Relaxed structures: R-3m Bi2Te3(0001) on Pnma Sb2S3(100)

5 cells of Bi2Te3(0001) on 2 of Sb2S3(100), with [10-10] along [010]; the film is strained by +2.2% and +0.9% in the plane and −1.8% along its normal. The learned potential PET-MAD placed the film on the substrate, for up to three pairs of terminations. DFT then relaxed up to 6 Å on each side of the interface, with the rest of the substrate held and the rest of the film rigid, and the same atoms of each slab alone.

The interface (30 Bi, 48 S, 32 Sb and 45 Te atoms), relaxed in r2SCAN+rVV10:
155
Lattice="-7.6777 0 0 -3.8389 -11.2201 0 0 0 67.2" pbc="T T F"
S -10.566 -9.139 7.227
S -6.727 -9.139 7.227
Sb -8.645 -10.792 7.916
Sb -4.806 -10.792 7.916
S -8.645 -6.275 7.968
S -4.806 -6.275 7.968
S -6.722 -1.448 9.043
S -2.883 -1.448 9.043
Sb -6.726 -7.391 9.155
Sb -2.887 -7.391 9.155
Sb -8.642 -3.622 9.904
Sb -4.803 -3.622 9.904
S -8.642 -9.914 10.187
S -4.803 -9.914 10.187
S -6.724 -4.971 10.938
S -2.885 -4.971 10.938
Sb -6.729 -0.419 11.28
Sb -2.89 -0.419 11.28
S -4.805 -2.197 11.955
S -0.966 -2.197 11.955
S -6.718 -7.751 12.957
S -2.879 -7.751 12.957
Sb -8.637 -5.997 13.61
Sb -4.799 -5.997 13.61
S -8.637 -10.539 13.881
S -4.799 -10.539 13.881
S -6.718 -4.241 14.73
S -2.879 -4.241 14.73
Sb -10.557 -9.272 14.975
Sb -6.718 -9.272 14.975
Sb -4.799 -1.948 15.631
Sb -0.96 -1.948 15.631
S -8.637 -6.979 15.875
S -4.799 -6.979 15.875
S -6.718 -0.681 16.724
S -2.879 -0.681 16.724
Sb -6.718 -5.224 16.996
Sb -2.879 -5.224 16.996
S -8.637 -3.47 17.648
S -4.799 -3.47 17.648
S -10.557 -9.08 18.679
S -6.718 -9.08 18.679
Sb -8.637 -10.834 19.331
Sb -4.799 -10.834 19.331
S -8.637 -6.291 19.603
S -4.799 -6.291 19.603
S -6.718 -1.369 20.452
S -2.879 -1.369 20.452
Sb -6.718 -7.558 20.696
Sb -2.879 -7.558 20.696
Sb -8.637 -3.662 21.352
Sb -4.799 -3.662 21.352
S -8.637 -9.851 21.597
S -4.799 -9.851 21.597
S -6.718 -4.929 22.446
S -2.879 -4.929 22.446
Sb -6.718 -0.387 22.717
Sb -2.879 -0.387 22.717
S -4.799 -2.14 23.37
S -0.96 -2.14 23.37
S -6.716 -7.804 24.373
S -2.875 -7.794 24.4
Sb -8.631 -6.016 25.038
Sb -4.791 -6.01 25.039
S -8.643 -10.568 25.362
S -4.785 -10.567 25.361
S -6.714 -4.278 26.13
S -2.879 -4.285 26.124
Sb -10.553 -9.266 26.43
Sb -6.714 -9.244 26.417
Sb -4.804 -1.82 27.105
Sb -0.95 -1.819 27.104
S -8.615 -7.022 27.29
S -4.815 -7.025 27.286
S -2.875 -0.656 28.245
S -6.716 -0.662 28.298
Sb -6.717 -5.212 28.389
Sb -2.88 -5.166 28.418
S -8.656 -3.501 29.056
S -4.779 -3.493 29.062
Te -10.588 -9.219 31.855
Te -6.764 -6.964 31.869
Te -6.754 -2.451 31.931
Te -2.91 -0.246 31.888
Te -2.917 -4.748 31.979
Bi -5.488 -9.225 33.544
Bi -9.341 -7.006 33.58
Bi -5.52 -4.714 33.595
Bi -1.627 -2.447 33.599
Bi -5.469 -0.231 33.57
Te -8.045 -9.215 35.597
Te -4.223 -6.975 35.582
Te -8.078 -4.731 35.593
Te -4.245 -2.48 35.592
Te -0.392 -0.224 35.578
Bi -10.653 -9.21 37.605
Bi -6.814 -6.966 37.605
Bi -2.975 -4.722 37.605
Bi -6.814 -2.478 37.605
Bi -2.975 -0.234 37.605
Te -5.542 -9.213 39.287
Te -9.381 -6.969 39.287
Te -5.542 -4.725 39.287
Te -1.703 -2.481 39.287
Te -5.542 -0.237 39.287
Te -8.075 -9.21 42.249
Te -4.236 -6.966 42.249
Te -8.075 -4.722 42.249
Te -4.236 -2.478 42.249
Te -0.397 -0.234 42.249
Bi -10.641 -9.208 43.93
Bi -6.802 -6.964 43.93
Bi -2.963 -4.72 43.93
Bi -6.802 -2.476 43.93
Bi -2.963 -0.232 43.93
Te -5.526 -9.211 45.936
Te -9.364 -6.967 45.936
Te -5.526 -4.723 45.936
Te -1.687 -2.479 45.936
Te -5.526 -0.235 45.936
Bi -8.093 -9.21 47.944
Bi -4.254 -6.966 47.944
Bi -8.093 -4.722 47.944
Bi -4.254 -2.478 47.944
Bi -0.416 -0.234 47.944
Te -10.661 -9.213 49.627
Te -6.822 -6.969 49.627
Te -2.983 -4.725 49.627
Te -6.822 -2.481 49.627
Te -2.983 -0.237 49.627
Te -5.515 -9.21 52.589
Te -9.354 -6.966 52.589
Te -5.515 -4.722 52.589
Te -1.676 -2.478 52.589
Te -5.515 -0.234 52.589
Bi -8.081 -9.208 54.269
Bi -4.242 -6.964 54.269
Bi -8.081 -4.72 54.269
Bi -4.243 -2.476 54.269
Bi -0.404 -0.232 54.269
Te -10.654 -9.208 56.273
Te -6.815 -6.964 56.273
Te -2.976 -4.72 56.273
Te -6.815 -2.476 56.273
Te -2.976 -0.232 56.273
Bi -5.548 -9.207 58.312
Bi -9.387 -6.963 58.312
Bi -5.548 -4.719 58.312
Bi -1.709 -2.475 58.312
Bi -5.548 -0.231 58.312
Te -8.119 -9.21 59.986
Te -4.28 -6.966 59.986
Te -8.119 -4.722 59.986
Te -4.28 -2.478 59.986
Te -0.441 -0.234 59.986

The strained slab of R-3m Bi2Te3(0001) alone (30 Bi and 45 Te atoms), relaxed in r2SCAN+rVV10:
75
Lattice="-7.6777 0 0 -3.8389 -11.2201 0 0 0 43.2" pbc="T T F"
Te -10.589 -9.222 7.563
Te -6.751 -6.978 7.563
Te -2.911 -4.734 7.563
Te -6.75 -2.49 7.563
Te -2.911 -0.245 7.562
Bi -5.487 -9.219 9.235
Bi -9.326 -6.976 9.234
Bi -5.487 -4.732 9.234
Bi -1.648 -2.487 9.234
Bi -5.487 -0.243 9.234
Te -8.063 -9.221 11.25
Te -4.224 -6.977 11.251
Te -8.063 -4.733 11.25
Te -4.224 -2.489 11.25
Te -0.385 -0.245 11.25
Bi -10.645 -9.219 13.265
Bi -6.807 -6.975 13.265
Bi -2.968 -4.731 13.265
Bi -6.807 -2.487 13.265
Bi -2.968 -0.243 13.265
Te -5.535 -9.222 14.948
Te -9.374 -6.978 14.948
Te -5.535 -4.734 14.948
Te -1.696 -2.49 14.948
Te -5.535 -0.246 14.948
Te -8.067 -9.219 17.91
Te -4.229 -6.975 17.91
Te -8.067 -4.73 17.91
Te -4.229 -2.486 17.91
Te -0.39 -0.242 17.91
Bi -10.634 -9.216 19.59
Bi -6.795 -6.972 19.59
Bi -2.956 -4.728 19.59
Bi -6.795 -2.484 19.59
Bi -2.956 -0.24 19.59
Te -5.518 -9.219 21.597
Te -9.357 -6.975 21.597
Te -5.518 -4.731 21.597
Te -1.68 -2.487 21.597
Te -5.518 -0.243 21.597
Bi -8.086 -9.219 23.605
Bi -4.247 -6.975 23.605
Bi -8.086 -4.731 23.605
Bi -4.247 -2.487 23.605
Bi -0.408 -0.243 23.605
Te -10.653 -9.222 25.287
Te -6.815 -6.978 25.287
Te -2.976 -4.734 25.287
Te -6.815 -2.49 25.287
Te -2.976 -0.246 25.287
Te -5.508 -9.219 28.25
Te -9.347 -6.975 28.25
Te -5.508 -4.73 28.25
Te -1.669 -2.486 28.25
Te -5.508 -0.242 28.25
Bi -8.074 -9.216 29.93
Bi -4.235 -6.972 29.93
Bi -8.074 -4.728 29.93
Bi -4.235 -2.484 29.93
Bi -0.397 -0.24 29.93
Te -10.646 -9.217 31.934
Te -6.808 -6.973 31.934
Te -2.969 -4.729 31.934
Te -6.808 -2.485 31.934
Te -2.969 -0.241 31.934
Bi -5.541 -9.216 33.973
Bi -9.38 -6.972 33.973
Bi -5.541 -4.728 33.973
Bi -1.702 -2.484 33.973
Bi -5.541 -0.24 33.973
Te -8.111 -9.218 35.647
Te -4.273 -6.974 35.647
Te -8.111 -4.73 35.647
Te -4.273 -2.486 35.647
Te -0.434 -0.242 35.647
